Relaxed structures from a DFT study of these cases:
- MoO2Cl2 adsorbed on a full inhibitor layer of acetylacetone (enol) (bound by Hacac → C5H7O2* + H*; 2.6 per nm²) on bare C54-TiSi2(001)
- the reaction MoO2Cl2 → MoO2Cl* + Cl* at a full inhibitor layer of acetylacetone (enol) (bound by Hacac → C5H7O2* + H*; 2.6 per nm²) on bare C54-TiSi2(001)
- MoO2Cl2 adsorbed on a full inhibitor layer of acetylacetone (enol) (bound by Hacac → C5H7O2* + H*; 2.6 per nm²), less one molecule per cell, on bare C54-TiSi2(001)

They can include metastable forms and reference structures, such as a clean host or a free molecule. Learned potentials proposed many of the starting structures, and made any amorphous part.

A slab (C20Cl2H32MoO10Si64Ti32), relaxed in r2SCAN+rVV10 with the first 48 atoms held:
161
Lattice="12.5473 0 0 -1.763 12.492 0 0 0 27.5" pbc="T T F"
Si 4.962 0.254 6
Ti 2.242 0.781 6
Si 12.07 1.307 6
Si 9.447 1.816 6
Ti 6.727 2.342 6
Si 4.008 2.869 6
Si 1.384 3.377 6
Ti 11.212 3.904 6
Si 8.493 4.43 6
Si 5.869 4.939 6
Ti 3.15 5.465 6
Si 0.43 5.992 6
Si 10.354 6.5 6
Ti 7.634 7.027 6
Si 4.915 7.553 6
Si 2.292 8.062 6
Ti -0.428 8.588 6
Si 9.4 9.115 6
Si 6.776 9.623 6
Ti 4.057 10.15 6
Si 1.338 10.676 6
Si -1.286 11.184 6
Ti 8.542 11.711 6
Si 5.822 12.238 6
Ti 0 0 8.127
Si 9.828 0.527 8.127
Si 7.204 1.035 8.127
Ti 4.485 1.562 8.127
Si 1.765 2.088 8.127
Si 11.689 2.596 8.127
Ti 8.97 3.123 8.127
Si 6.25 3.65 8.127
Si 3.627 4.158 8.127
Ti 0.907 4.684 8.127
Si 10.735 5.211 8.127
Si 8.112 5.719 8.127
Ti 5.392 6.246 8.127
Si 2.673 6.773 8.127
Si 0.049 7.281 8.127
Ti 9.877 7.808 8.127
Si 7.158 8.334 8.127
Si 4.534 8.842 8.127
Ti 1.815 9.369 8.127
Si -0.905 9.896 8.127
Si 9.019 10.404 8.127
Ti 6.299 10.931 8.127
Si 3.58 11.457 8.127
Si 0.956 11.965 8.127
Si 3.61 0.457 10.235
Si 5.363 2.677 10.226
Si 0.024 3.592 10.236
Si 1.797 5.792 10.226
Ti 3.612 7.793 10.208
Si 10.783 8.904 10.225
Si 5.404 9.809 10.214
Si 0.915 1.042 10.269
Si 8.042 2.095 10.276
Ti 2.704 3.135 10.321
Si 9.889 4.143 10.302
Ti 7.186 4.683 10.265
Si 4.446 5.255 10.333
Ti 11.642 6.251 10.318
Si 8.931 6.787 10.283
Si 6.345 7.26 10.29
Si 0.888 8.319 10.274
Si 2.761 10.345 10.329
Ti 0.03 10.929 10.288
Si 9.836 11.489 10.297
Si 7.239 11.937 10.305
Ti 4.516 12.479 10.307
Ti 10.745 1.554 10.423
Ti 8.082 9.383 10.402
Si 5.781 1.531 12.241
Si 5.1 10.978 12.208
Si 3.238 1.603 12.257
Si 7.805 3.364 12.341
Si -0.425 4.718 12.257
Si 2.192 4.672 12.259
Si 11.079 7.74 12.258
Si -0.521 12.347 12.318
Si 6.75 5.916 12.427
Si 4.041 6.605 12.424
Si 3.158 8.968 12.412
Si 0.624 9.633 12.402
Ti 8.343 0.731 12.501
Ti 0.661 2.412 12.527
Ti 9.5 5.526 12.513
Ti 1.253 7.043 12.535
Si 8.539 7.986 12.511
Ti 5.853 8.523 12.496
Ti 10.404 10.175 12.507
Ti 2.354 11.708 12.547
Si 11.132 0.17 12.618
Si 10.324 2.901 12.623
Ti 4.884 3.903 12.553
Si 7.621 10.775 12.655
H 6.166 5.017 13.615
H 1.08 10.619 13.607
O 7.601 8.367 13.945
H 11.209 0.53 14.085
H 10.439 2.652 14.102
O 4.064 3.641 14.32
O 0.386 6.804 14.307
O 3.237 12.05 14.297
O 7.788 0.619 14.352
O 1.231 2.671 14.367
O 10.082 5.732 14.363
H 5.212 9.273 14.413
C 7.42 9.77 14.422
O 10.323 10.155 14.353
C 6.014 9.741 15.017
H 5.647 10.739 15.25
C -0.034 7.254 15.43
C 1.343 3.161 15.548
C 10.16 6.26 15.527
C 8.323 10.166 15.534
C 9.657 10.358 15.472
C 3.278 12.478 15.499
C 7.465 0.762 15.581
C 3.82 3.728 15.568
H 0.729 9.198 15.62
H 3.034 0.609 15.746
H 11.979 4.008 15.835
H 8.154 6.802 15.899
O 4.098 7.006 15.864
H 1.911 7.938 15.919
H 6.054 9.152 15.938
H 5.573 4.829 16.049
C 11.278 6.947 16.021
C 6.199 0.49 16.117
H 8.873 2.265 16.093
C 2.54 3.583 16.132
C 0.876 8.225 16.106
H 1.574 11.432 16.216
H 12.072 2.307 16.257
C 0.065 3.255 16.319
H 8.537 5.142 16.329
H -1.53 11.732 16.346
C 1.986 12.444 16.254
H 9.428 0.624 16.365
H 5.649 3.108 16.419
C 5 3.99 16.449
C 8.919 6.165 16.357
C 8.559 1.282 16.461
H 7.846 10.345 16.494
C 10.493 10.812 16.623
H -1.291 10.065 16.855
H 11.143 7.363 17.012
H 6.094 0.713 17.171
H 2.472 3.85 17.178
H 0.688 8.331 17.173
H 3.855 0.266 17.29
H 0.223 3.537 17.358
H 9.066 6.481 17.387
H 8.263 1.356 17.505
H 4.717 4.186 17.482
Mo 4.36 7.468 17.481
H 9.891 10.992 17.512
Cl 3.729 9.652 17.817
O 5.969 7.214 17.953
Cl 2.922 6.315 18.848

A slab (C20Cl2H32MoO10Si64Ti32), relaxed in r2SCAN+rVV10 with the first 48 atoms held:
161
Lattice="12.5473 0 0 -1.763 12.492 0 0 0 27.5" pbc="T T F"
Si 4.962 0.254 6
Ti 2.242 0.781 6
Si 12.07 1.307 6
Si 9.447 1.816 6
Ti 6.727 2.342 6
Si 4.008 2.869 6
Si 1.384 3.377 6
Ti 11.212 3.904 6
Si 8.493 4.43 6
Si 5.869 4.939 6
Ti 3.15 5.465 6
Si 0.43 5.992 6
Si 10.354 6.5 6
Ti 7.634 7.027 6
Si 4.915 7.553 6
Si 2.292 8.062 6
Ti -0.428 8.588 6
Si 9.4 9.115 6
Si 6.776 9.623 6
Ti 4.057 10.15 6
Si 1.338 10.676 6
Si -1.286 11.184 6
Ti 8.542 11.711 6
Si 5.822 12.238 6
Ti 0 0 8.127
Si 9.828 0.527 8.127
Si 7.204 1.035 8.127
Ti 4.485 1.562 8.127
Si 1.765 2.088 8.127
Si 11.689 2.596 8.127
Ti 8.97 3.123 8.127
Si 6.25 3.65 8.127
Si 3.627 4.158 8.127
Ti 0.907 4.684 8.127
Si 10.735 5.211 8.127
Si 8.112 5.719 8.127
Ti 5.392 6.246 8.127
Si 2.673 6.773 8.127
Si 0.049 7.281 8.127
Ti 9.877 7.808 8.127
Si 7.158 8.334 8.127
Si 4.534 8.842 8.127
Ti 1.815 9.369 8.127
Si -0.905 9.896 8.127
Si 9.019 10.404 8.127
Ti 6.299 10.931 8.127
Si 3.58 11.457 8.127
Si 0.956 11.965 8.127
Si 3.61 0.455 10.235
Si 5.363 2.676 10.226
Si 0.025 3.592 10.235
Si 1.795 5.795 10.226
Ti 3.611 7.794 10.21
Si 10.783 8.905 10.225
Si 5.404 9.809 10.214
Si 0.917 1.043 10.268
Si 8.043 2.093 10.275
Ti 2.704 3.135 10.324
Si 9.891 4.142 10.303
Ti 7.186 4.683 10.266
Si 4.445 5.255 10.33
Ti 11.641 6.253 10.317
Si 8.931 6.786 10.282
Si 6.345 7.26 10.291
Si 0.887 8.321 10.274
Si 2.761 10.345 10.329
Ti 0.029 10.931 10.288
Si 9.836 11.488 10.297
Si 7.239 11.937 10.303
Ti 4.517 12.478 10.304
Ti 10.747 1.553 10.422
Ti 8.082 9.381 10.402
Si 5.786 1.53 12.241
Si 5.094 10.979 12.207
Si 3.241 1.598 12.258
Si 7.811 3.361 12.339
Si -0.425 4.722 12.255
Si 2.197 4.681 12.26
Si 11.075 7.74 12.257
Si -0.537 12.35 12.318
Si 6.747 5.914 12.429
Si 4.044 6.601 12.421
Si 3.155 8.966 12.414
Si 0.624 9.637 12.402
Ti 8.344 0.731 12.502
Ti 0.666 2.418 12.526
Ti 4.884 3.901 12.548
Ti 9.499 5.525 12.516
Ti 1.248 7.045 12.536
Si 8.537 7.983 12.511
Ti 5.854 8.526 12.498
Ti 10.404 10.176 12.51
Si 11.13 0.168 12.622
Si 10.332 2.901 12.621
Si 7.618 10.772 12.649
Ti 2.359 11.706 12.553
H 6.166 5.009 13.618
H 1.084 10.633 13.603
O 7.61 8.364 13.949
H 11.191 0.524 14.091
H 10.436 2.652 14.101
O 4.06 3.62 14.314
O 0.376 6.812 14.312
O 3.239 12.055 14.3
O 7.795 0.614 14.352
O 1.223 2.677 14.368
O 10.072 5.722 14.369
H 5.206 9.253 14.411
C 7.414 9.766 14.418
O 10.319 10.159 14.358
C 6.008 9.726 15.012
H 5.634 10.721 15.249
C -0.062 7.292 15.414
C 1.33 3.2 15.535
C 10.144 6.269 15.525
C 8.31 10.187 15.527
C 9.643 10.386 15.467
C 3.284 12.485 15.501
C 7.474 0.757 15.582
C 3.811 3.741 15.559
H 0.582 9.277 15.595
H 11.94 4.008 15.74
H 3.061 0.671 15.76
O 4.011 7.011 15.786
H 1.857 8.093 15.833
H 8.118 6.749 15.876
H 6.053 9.134 15.931
H 5.568 4.84 16.031
C 11.25 6.982 16.007
C 6.209 0.489 16.119
H 8.89 2.253 16.09
C 2.526 3.627 16.118
C 0.814 8.311 16.063
H 1.546 11.472 16.183
H 12.083 2.357 16.317
C 0.047 3.324 16.293
H -1.548 11.786 16.304
C 1.99 12.469 16.252
H 9.438 0.611 16.364
H 5.637 3.123 16.412
C 4.99 4.007 16.438
H 8.566 5.124 16.375
C 8.907 6.162 16.359
C 8.572 1.273 16.46
H 7.828 10.389 16.478
C 10.467 10.88 16.611
H -1.324 10.14 16.885
H 11.103 7.423 16.984
H 0.661 8.397 17.137
H 6.104 0.712 17.173
H 2.454 3.92 17.157
H 3.865 0.26 17.296
H 0.191 3.703 17.303
H 9.042 6.525 17.375
Mo 4.267 7.451 17.411
H 8.277 1.35 17.505
H 4.708 4.213 17.469
H 9.853 11.097 17.484
Cl 3.704 9.653 17.761
O 5.861 7.145 17.904
Cl 2.769 6.346 18.755

A slab (C20Cl2H32MoO10Si64Ti32, net moment 0.7 μB), relaxed in r2SCAN+rVV10 with the first 48 atoms held:
161
Lattice="12.5473 0 0 -1.763 12.492 0 0 0 27.5" pbc="T T F"
Si 4.962 0.254 6
Ti 2.242 0.781 6
Si 12.07 1.307 6
Si 9.447 1.816 6
Ti 6.727 2.342 6
Si 4.008 2.869 6
Si 1.384 3.377 6
Ti 11.212 3.904 6
Si 8.493 4.43 6
Si 5.869 4.939 6
Ti 3.15 5.465 6
Si 0.43 5.992 6
Si 10.354 6.5 6
Ti 7.634 7.027 6
Si 4.915 7.553 6
Si 2.292 8.062 6
Ti -0.428 8.588 6
Si 9.4 9.115 6
Si 6.776 9.623 6
Ti 4.057 10.15 6
Si 1.338 10.676 6
Si -1.286 11.184 6
Ti 8.542 11.711 6
Si 5.822 12.238 6
Ti 0 0 8.127
Si 9.828 0.527 8.127
Si 7.204 1.035 8.127
Ti 4.485 1.562 8.127
Si 1.765 2.088 8.127
Si 11.689 2.596 8.127
Ti 8.97 3.123 8.127
Si 6.25 3.65 8.127
Si 3.627 4.158 8.127
Ti 0.907 4.684 8.127
Si 10.735 5.211 8.127
Si 8.112 5.719 8.127
Ti 5.392 6.246 8.127
Si 2.673 6.773 8.127
Si 0.049 7.281 8.127
Ti 9.877 7.808 8.127
Si 7.158 8.334 8.127
Si 4.534 8.842 8.127
Ti 1.815 9.369 8.127
Si -0.905 9.896 8.127
Si 9.019 10.404 8.127
Ti 6.299 10.931 8.127
Si 3.58 11.457 8.127
Si 0.956 11.965 8.127
Si 3.61 0.455 10.236
Si 5.363 2.675 10.227
Si 0.025 3.591 10.236
Si 1.796 5.793 10.226
Ti 3.612 7.793 10.208
Si 10.784 8.903 10.225
Si 5.404 9.809 10.215
Si 0.917 1.044 10.267
Si 8.043 2.093 10.276
Ti 2.704 3.135 10.323
Si 9.891 4.143 10.302
Ti 7.186 4.683 10.266
Si 4.446 5.254 10.33
Ti 11.642 6.253 10.318
Si 8.931 6.787 10.282
Si 6.345 7.261 10.292
Si 0.888 8.32 10.274
Si 2.762 10.344 10.33
Ti 0.029 10.93 10.288
Si 9.835 11.489 10.296
Si 7.239 11.937 10.304
Ti 4.517 12.478 10.306
Ti 10.746 1.554 10.422
Ti 8.082 9.382 10.402
Si 5.783 1.53 12.243
Si 5.095 10.978 12.209
Si 3.238 1.599 12.259
Si 7.809 3.362 12.34
Si -0.426 4.721 12.255
Si 2.198 4.678 12.26
Si 11.078 7.74 12.259
Si -0.538 12.349 12.317
Si 6.747 5.915 12.43
Si 4.045 6.6 12.421
Si 3.155 8.966 12.412
Si 0.624 9.635 12.403
Ti 8.342 0.731 12.504
Ti 0.665 2.418 12.531
Ti 9.499 5.527 12.516
Ti 1.249 7.042 12.538
Si 8.539 7.984 12.51
Ti 5.855 8.524 12.503
Ti 10.404 10.176 12.507
Si 11.128 0.168 12.622
Si 10.329 2.901 12.623
Ti 4.884 3.903 12.553
Ti 2.357 11.706 12.554
Si 7.623 10.774 12.653
H 6.169 5.011 13.619
H 1.079 10.629 13.605
O 7.605 8.364 13.944
H 11.194 0.524 14.091
H 10.439 2.654 14.102
O 4.067 3.633 14.316
O 0.378 6.808 14.304
O 3.234 12.049 14.301
O 7.79 0.614 14.352
O 1.228 2.678 14.368
O 10.075 5.727 14.364
H 5.209 9.259 14.412
C 7.418 9.767 14.419
O 10.319 10.157 14.351
C 6.012 9.735 15.011
H 5.639 10.731 15.242
C -0.041 7.256 15.429
C 1.342 3.184 15.543
C 10.153 6.258 15.527
C 8.318 10.168 15.531
C 9.652 10.363 15.47
C 3.282 12.471 15.505
C 7.47 0.75 15.584
C 3.823 3.731 15.564
H 0.729 9.196 15.628
H 3.042 0.607 15.756
H 11.965 4.01 15.791
O 4.059 6.975 15.77
H 8.141 6.78 15.904
H 1.905 7.928 15.921
H 6.051 9.149 15.934
H 5.588 4.81 16.042
C 11.268 6.951 16.018
C 6.206 0.476 16.122
H 8.889 2.24 16.097
C 2.54 3.606 16.125
C 0.871 8.219 16.109
H 1.579 11.428 16.226
H 12.086 2.333 16.295
C 0.063 3.292 16.311
H 8.545 5.128 16.341
H -1.54 11.744 16.339
C 1.993 12.439 16.263
H 9.432 0.595 16.368
H 5.641 3.089 16.414
C 5.004 3.98 16.444
C 8.916 6.155 16.361
C 8.568 1.26 16.465
H 7.841 10.347 16.49
C 10.488 10.822 16.619
H -1.292 10.079 16.85
H 11.132 7.368 17.007
H 6.105 0.689 17.178
H 2.472 3.887 17.168
H 0.686 8.32 17.177
H 3.865 0.259 17.299
H 0.216 3.627 17.334
H 9.062 6.48 17.388
Mo 4.373 7.42 17.393
H 8.272 1.334 17.509
H 4.723 4.184 17.476
H 9.886 11 17.508
Cl 3.717 9.609 17.781
O 5.985 7.162 17.872
Cl 2.899 6.317 18.789

A slab (C20Cl2H32MoO10Si64Ti32), relaxed in r2SCAN+rVV10 with the first 48 atoms held:
161
Lattice="12.5473 0 0 -1.763 12.492 0 0 0 27.5" pbc="T T F"
Si 4.962 0.254 6
Ti 2.242 0.781 6
Si 12.07 1.307 6
Si 9.447 1.816 6
Ti 6.727 2.342 6
Si 4.008 2.869 6
Si 1.384 3.377 6
Ti 11.212 3.904 6
Si 8.493 4.43 6
Si 5.869 4.939 6
Ti 3.15 5.465 6
Si 0.43 5.992 6
Si 10.354 6.5 6
Ti 7.634 7.027 6
Si 4.915 7.553 6
Si 2.292 8.062 6
Ti -0.428 8.588 6
Si 9.4 9.115 6
Si 6.776 9.623 6
Ti 4.057 10.15 6
Si 1.338 10.676 6
Si -1.286 11.184 6
Ti 8.542 11.711 6
Si 5.822 12.238 6
Ti 0 0 8.127
Si 9.828 0.527 8.127
Si 7.204 1.035 8.127
Ti 4.485 1.562 8.127
Si 1.765 2.088 8.127
Si 11.689 2.596 8.127
Ti 8.97 3.123 8.127
Si 6.25 3.65 8.127
Si 3.627 4.158 8.127
Ti 0.907 4.684 8.127
Si 10.735 5.211 8.127
Si 8.112 5.719 8.127
Ti 5.392 6.246 8.127
Si 2.673 6.773 8.127
Si 0.049 7.281 8.127
Ti 9.877 7.808 8.127
Si 7.158 8.334 8.127
Si 4.534 8.842 8.127
Ti 1.815 9.369 8.127
Si -0.905 9.896 8.127
Si 9.019 10.404 8.127
Ti 6.299 10.931 8.127
Si 3.58 11.457 8.127
Si 0.956 11.965 8.127
Si 3.61 0.456 10.23
Si 5.366 2.644 10.209
Ti 7.197 4.672 10.221
Si 4.482 5.184 10.245
Si 1.804 5.775 10.23
Si 5.395 9.827 10.223
Si 0.936 1.026 10.281
Ti 10.754 1.573 10.343
Si 8.048 2.086 10.275
Ti 2.682 3.141 10.309
Si -0.032 3.648 10.314
Si 9.905 4.145 10.284
Si 8.938 6.796 10.268
Si 6.34 7.277 10.265
Ti 3.612 7.797 10.295
Si 0.906 8.33 10.271
Si 10.794 8.843 10.25
Si 2.729 10.39 10.333
Ti 0.029 10.934 10.271
Si 9.845 11.474 10.276
Si 7.246 11.962 10.298
Ti 4.532 12.489 10.287
Ti 11.648 6.208 10.384
Ti 8.082 9.386 10.403
Si 5.758 1.502 12.224
Si 3.18 1.635 12.212
Si 5.095 11.004 12.218
Si 7.68 3.341 12.308
Si 2.018 4.62 12.29
Si 6.745 5.935 12.295
Si 3.921 6.348 12.327
Si 11.044 7.694 12.332
Si 0.5 9.586 12.309
Si 11.176 0.212 12.437
Si 3.189 9.205 12.423
Si -0.322 12.243 12.428
Ti 8.378 0.74 12.51
Ti 0.573 2.273 12.544
Si 10.336 2.938 12.544
Ti 4.895 3.892 12.512
Ti 9.358 5.475 12.467
Ti 1.299 7.117 12.501
Si 8.489 7.993 12.519
Ti 5.823 8.511 12.529
Ti 10.389 10.184 12.495
Si 7.609 10.783 12.645
Ti 2.307 11.702 12.608
Si -0.454 4.747 12.734
H 6.115 5.049 13.477
H 11.79 1.05 13.625
H 0.609 11.805 13.652
H 10.156 2.445 13.968
O 7.575 8.429 13.956
O 7.749 0.717 14.34
O 1.359 2.493 14.328
O 4.094 3.617 14.283
O 10.3 10.229 14.321
O 3.16 12.219 14.342
O 9.363 5.489 14.385
Cl 4.617 7.102 14.372
O 1.277 7.245 14.359
H 5.225 9.676 14.367
C 7.453 9.858 14.431
O -0.442 4.956 14.502
Mo 1.595 9.076 14.523
C 6.062 9.937 15.027
O 0.285 9.885 15.261
H 5.843 10.955 15.348
C 4.983 0.18 15.532
C 7.39 1.027 15.532
C 3.901 3.58 15.547
C 8.359 10.197 15.55
C 9.692 10.374 15.478
C 1.551 2.617 15.58
C -0.561 5.595 15.622
C 9.519 5.926 15.572
H 2.875 0.26 15.76
H 7.778 7.098 15.802
H 8.712 2.657 15.852
H 1.554 5.491 15.949
H 5.988 9.268 15.886
H 5.964 3.652 16.029
C 6.135 0.777 16.088
C 10.783 6.067 16.142
H 0.134 1.153 16.18
H 12.087 2.798 16.238
C 2.726 3.125 16.155
Cl 3.213 9.399 16.204
C 8.444 1.716 16.345
H 5.101 5.167 16.281
H 7.597 5.425 16.302
C 8.28 6.277 16.324
C 3.755 0.053 16.372
H 9.35 1.103 16.351
C 5.029 4.081 16.396
H -1.298 11.494 16.412
C 0.414 2.174 16.451
C 0.645 5.681 16.507
H 7.895 10.334 16.521
C 10.533 10.712 16.665
H 1.903 11.508 16.707
H 0.703 6.668 16.966
H 11.132 9.85 16.964
H 6.021 1.103 17.113
H 10.832 6.502 17.132
H 3.778 0.713 17.237
H 2.726 3.165 17.236
H 0.553 4.945 17.313
H 8.124 1.914 17.366
H 8.488 6.562 17.353
H 0.649 2.219 17.513
H 4.898 3.84 17.45
H 9.902 11.027 17.497

A slab (C20H32O8Si64Ti32), relaxed in r2SCAN+rVV10 with the first 48 atoms held:
156
Lattice="12.5473 0 0 -1.763 12.492 0 0 0 25" pbc="T T F"
Si 4.962 0.254 6
Ti 2.242 0.781 6
Si 12.07 1.307 6
Si 9.447 1.816 6
Ti 6.727 2.342 6
Si 4.008 2.869 6
Si 1.384 3.377 6
Ti 11.212 3.904 6
Si 8.493 4.43 6
Si 5.869 4.939 6
Ti 3.15 5.465 6
Si 0.43 5.992 6
Si 10.354 6.5 6
Ti 7.634 7.027 6
Si 4.915 7.553 6
Si 2.292 8.062 6
Ti -0.428 8.588 6
Si 9.4 9.115 6
Si 6.776 9.623 6
Ti 4.057 10.15 6
Si 1.338 10.676 6
Si -1.286 11.184 6
Ti 8.542 11.711 6
Si 5.822 12.238 6
Ti 0 0 8.127
Si 9.828 0.527 8.127
Si 7.204 1.035 8.127
Ti 4.485 1.562 8.127
Si 1.765 2.088 8.127
Si 11.689 2.596 8.127
Ti 8.97 3.123 8.127
Si 6.25 3.65 8.127
Si 3.627 4.158 8.127
Ti 0.907 4.684 8.127
Si 10.735 5.211 8.127
Si 8.112 5.719 8.127
Ti 5.392 6.246 8.127
Si 2.673 6.773 8.127
Si 0.049 7.281 8.127
Ti 9.877 7.808 8.127
Si 7.158 8.334 8.127
Si 4.534 8.842 8.127
Ti 1.815 9.369 8.127
Si -0.905 9.896 8.127
Si 9.019 10.404 8.127
Ti 6.299 10.931 8.127
Si 3.58 11.457 8.127
Si 0.956 11.965 8.127
Si 3.612 0.452 10.235
Si 5.367 2.675 10.224
Si 0.024 3.594 10.234
Si 1.794 5.795 10.22
Ti 3.614 7.793 10.211
Si 10.778 8.909 10.225
Si 5.401 9.813 10.213
Si 0.917 1.041 10.267
Si 8.042 2.096 10.277
Ti 2.706 3.131 10.317
Si 9.893 4.146 10.303
Ti 7.188 4.68 10.262
Si 4.448 5.253 10.34
Ti 11.638 6.255 10.316
Si 8.931 6.788 10.285
Si 6.346 7.259 10.289
Si 0.885 8.321 10.271
Si 2.765 10.346 10.325
Ti 0.029 10.93 10.293
Si 9.834 11.492 10.296
Si 7.237 11.94 10.308
Ti 4.518 12.479 10.306
Ti 10.747 1.556 10.426
Ti 8.079 9.387 10.408
Si 5.781 1.532 12.243
Si 2.215 4.678 12.244
Si 5.116 10.986 12.207
Si 3.236 1.594 12.255
Si 7.826 3.373 12.341
Si -0.407 4.729 12.253
Si 11.092 7.752 12.256
Si -0.546 12.35 12.318
Si 6.766 5.906 12.423
Si 4.025 6.615 12.437
Si 3.158 8.971 12.408
Si 0.622 9.63 12.407
Ti 8.349 0.741 12.503
Ti 0.667 2.415 12.514
Ti 4.879 3.899 12.543
Ti 9.513 5.54 12.511
Ti 1.261 7.039 12.525
Si 8.524 7.987 12.517
Ti 5.844 8.523 12.484
Ti 10.395 10.178 12.507
Ti 2.354 11.7 12.546
Si 11.132 0.17 12.631
Si 10.343 2.918 12.624
Si 7.628 10.78 12.681
H 6.171 5.005 13.606
H 1.068 10.606 13.624
O 7.555 8.371 13.949
H 11.186 0.529 14.101
H 10.439 2.665 14.104
O 4.014 3.685 14.318
O 10.167 5.788 14.346
O 0.508 6.829 14.323
O 3.227 12.071 14.301
O 7.776 0.65 14.359
O 1.208 2.685 14.365
H 5.206 9.406 14.408
O 10.339 10.133 14.359
C 7.423 9.773 14.453
C 6.017 9.794 15.052
H 5.709 10.807 15.307
C 4.985 0.13 15.452
H 2.99 0.821 15.546
C 1.296 3.165 15.548
C 3.718 3.945 15.53
C 10.286 6.229 15.538
C 0.179 7.01 15.544
C 9.69 10.264 15.494
C 7.41 0.898 15.557
C 8.353 10.093 15.57
H 11.856 3.802 15.888
H 5.134 5.485 15.901
H 8.327 6.911 15.917
H 8.833 2.413 15.986
H 1.594 8.525 15.998
H 6.003 9.172 15.954
C 3.655 0.184 16.14
C 6.12 0.687 16.068
C 2.455 3.721 16.106
C 11.464 6.755 16.099
H 1.443 11.679 16.146
H 12.14 2.116 16.279
C 0.03 3.116 16.346
H 5.686 3.873 16.324
H 8.57 5.205 16.276
H 2.139 6.896 16.348
H 9.338 0.797 16.435
C 8.481 1.477 16.432
C 4.819 4.54 16.357
C 9.03 6.194 16.355
C 1.274 7.563 16.408
H 7.901 10.223 16.549
H -1.47 11.552 16.46
C 10.561 10.608 16.66
H -1.218 9.84 16.784
H 5.971 1.026 17.085
H 2.36 4.028 17.14
H 11.375 7.023 17.144
H 3.713 0.579 17.153
H 0.177 3.397 17.387
H 4.526 4.712 17.391
H 9.198 6.45 17.4
H 0.976 7.688 17.448
H 8.145 1.654 17.452
H 9.987 10.697 17.582

A slab (C15Cl2H24MoO8Si64Ti32), relaxed in r2SCAN+rVV10 with the first 48 atoms held:
146
Lattice="12.5473 0 0 -1.763 12.492 0 0 0 25" pbc="T T F"
Si 4.962 0.254 6
Ti 2.242 0.781 6
Si 12.07 1.307 6
Si 9.447 1.816 6
Ti 6.727 2.342 6
Si 4.008 2.869 6
Si 1.384 3.377 6
Ti 11.212 3.904 6
Si 8.493 4.43 6
Si 5.869 4.939 6
Ti 3.15 5.465 6
Si 0.43 5.992 6
Si 10.354 6.5 6
Ti 7.634 7.027 6
Si 4.915 7.553 6
Si 2.292 8.062 6
Ti -0.428 8.588 6
Si 9.4 9.115 6
Si 6.776 9.623 6
Ti 4.057 10.15 6
Si 1.338 10.676 6
Si -1.286 11.184 6
Ti 8.542 11.711 6
Si 5.822 12.238 6
Ti 0 0 8.127
Si 9.828 0.527 8.127
Si 7.204 1.035 8.127
Ti 4.485 1.562 8.127
Si 1.765 2.088 8.127
Si 11.689 2.596 8.127
Ti 8.97 3.123 8.127
Si 6.25 3.65 8.127
Si 3.627 4.158 8.127
Ti 0.907 4.684 8.127
Si 10.735 5.211 8.127
Si 8.112 5.719 8.127
Ti 5.392 6.246 8.127
Si 2.673 6.773 8.127
Si 0.049 7.281 8.127
Ti 9.877 7.808 8.127
Si 7.158 8.334 8.127
Si 4.534 8.842 8.127
Ti 1.815 9.369 8.127
Si -0.905 9.896 8.127
Si 9.019 10.404 8.127
Ti 6.299 10.931 8.127
Si 3.58 11.457 8.127
Si 0.956 11.965 8.127
Si 3.6 0.469 10.238
Si 5.375 2.669 10.235
Si 0.02 3.586 10.234
Si 1.793 5.779 10.213
Ti 3.586 7.822 10.237
Si 10.742 8.952 10.238
Si 5.405 9.822 10.244
Ti 6.281 0.006 10.327
Si 0.912 1.019 10.295
Ti 10.746 1.542 10.287
Si 8.053 2.1 10.297
Ti 2.695 3.132 10.316
Si 9.885 4.159 10.289
Ti 7.173 4.698 10.283
Si 4.455 5.263 10.331
Ti 11.651 6.26 10.313
Si 8.936 6.781 10.307
Si 6.322 7.294 10.308
Si 0.868 8.345 10.292
Ti 8.076 9.367 10.265
Si 2.767 10.381 10.297
Si 9.831 11.451 10.305
Si 7.248 11.95 10.305
Ti 0.023 10.924 10.374
Si 2.252 4.67 12.24
Si -0.317 4.773 12.241
Si 11.228 7.826 12.248
Si 5.782 1.535 12.269
Si 3.204 1.616 12.263
Si 10.353 2.93 12.345
Si 5.054 10.986 12.271
Si 7.724 3.36 12.366
Si 4.078 6.612 12.41
Si 8.577 8.048 12.41
Si 3.056 9.087 12.395
Si 7.59 10.624 12.4
Si -0.559 12.351 12.4
Si 11.158 0.314 12.485
Ti 0.563 2.388 12.526
Ti 9.555 5.497 12.54
Si 6.769 5.938 12.469
Ti 1.271 6.998 12.512
Ti 2.435 11.764 12.513
Ti 8.482 0.793 12.567
Ti 4.898 3.932 12.553
Ti 5.928 8.58 12.627
Si 0.564 9.607 12.615
Ti 10.163 10.161 12.726
H 10.204 0.648 13.715
H 6.208 5.036 13.662
H 0.377 9.963 14.071
O 7.534 0.592 14.312
O 1.206 2.632 14.344
O 4.023 3.635 14.312
O 10.36 5.639 14.296
O 0.655 6.745 14.333
O 2.963 11.95 14.346
O 10.078 10.096 14.53
Mo 8.215 9.602 14.704
Cl 5.933 8.436 14.994
O 7.572 11.048 15.295
C 10.733 5.344 15.485
C 0.535 6.343 15.538
C 7.311 0.568 15.561
C 1.482 2.579 15.591
C 3.86 3.494 15.568
C 3.166 12.142 15.597
H 9.5 3.649 15.707
H 9.326 1.167 15.921
H 2.603 6.136 15.957
H 0.187 0.981 16.113
C -0.581 5.676 16.061
C 6.105 0.145 16.157
C 2.69 2.995 16.167
H 5.877 3.24 16.158
H 5.325 4.908 16.188
Cl 8.902 7.916 16.221
H 1.149 12.417 16.184
H 12.026 2.578 16.293
C 9.734 4.557 16.272
H 8.812 5.14 16.348
H 1.706 10.76 16.283
C 0.396 2.003 16.448
C 5.029 3.881 16.422
C 1.725 6.611 16.407
H 1.921 7.686 16.412
C 8.394 1.067 16.472
C 2.002 11.794 16.472
H 8.109 2.039 16.887
H -0.481 5.382 17.097
H 6.096 0.211 17.238
H 2.733 2.906 17.245
H 8.542 0.378 17.304
H 10.086 4.294 17.267
H 1.598 6.252 17.426
H 0.651 1.994 17.506
H 4.825 3.789 17.486
H 2.213 11.933 17.53
